Relaxed point defects in BiTiNbO6 (Pna21)

Each is one defect in a periodic cell, named by the atoms that it adds and removes. Nearby atoms may have rearranged, and its site needn't be the most stable one. Unless it was free, the lattice is the bulk crystal's, which may come from another functional.

One O vacancy (Bi8Nb8O47Ti8), relaxed in r2SCAN+U:
71
Lattice="0 5.3357 -7.5247 0 0 -15.0494 -11.0721 0 0" pbc="T T T"
O -1.297 4.587 -20.669
O -9.468 5.143 -20.684
Bi -5.078 5.072 -20.646
Ti -7.079 2.887 -18.861
Ti -1.53 5.177 -18.857
O -5.223 3.962 -18.512
O -10.764 4.15 -18.544
O -2.316 3.436 -18.345
O -7.826 4.672 -18.316
O -4.182 1.879 -16.882
O -7.094 2.427 -16.892
Bi -0.404 2.37 -16.919
O -2.38 3.446 -15.459
O -7.898 4.694 -15.446
O -5.244 3.954 -15.271
O -10.754 4.159 -15.281
Ti -9.413 0.228 -15.161
Ti -3.943 2.528 -15.065
Nb -7.134 2.936 -14.99
Nb -1.615 5.211 -14.995
O -5.803 1.488 -14.744
O -3.138 0.788 -14.567
O -8.744 2.008 -14.559
Bi -10.747 2.662 -13.52
O -9.426 5.254 -13.156
O -3.928 3.006 -13.129
O -6.846 3.566 -13.117
O -1.331 4.53 -13.139
Bi -5.065 5.025 -13.12
O -3.132 0.737 -11.7
O -8.623 1.99 -11.669
O -0.258 1.294 -11.511
O -5.798 1.449 -11.512
Ti -1.462 5.147 -11.389
Ti -7.069 2.901 -11.306
Nb -9.385 0.257 -11.249
Nb -3.866 2.492 -11.197
O -5.217 3.935 -10.982
O -10.791 4.235 -10.925
O -2.303 3.422 -10.787
O -7.854 4.669 -10.806
Bi -5.96 0.281 -9.458
Bi -0.369 2.356 -9.484
O -1.557 0.372 -9.394
O -9.71 0.896 -9.375
O -4.19 1.833 -9.358
O -7.089 2.43 -9.375
O -2.404 3.371 -7.959
O -7.831 4.714 -7.968
O -5.219 3.955 -7.764
O -10.825 4.319 -7.755
Ti -9.503 0.25 -7.536
Ti -4.073 2.47 -7.525
Nb -7.141 2.913 -7.486
Nb -1.694 5.028 -7.539
O -0.266 1.291 -7.232
O -5.797 1.499 -7.197
O -8.741 2.069 -7.078
O -3.19 0.753 -7.025
Bi -10.585 3.032 -5.579
O -3.931 3.006 -5.617
O -6.851 3.591 -5.604
O -3.125 0.733 -4.151
O -8.693 2.08 -4.15
O -0.277 1.322 -4.012
O -5.802 1.476 -3.994
Nb -9.429 0.21 -3.778
Nb -3.857 2.469 -3.708
Bi -5.944 0.374 -1.864
O -1.558 0.391 -1.811
O -9.703 0.963 -1.827
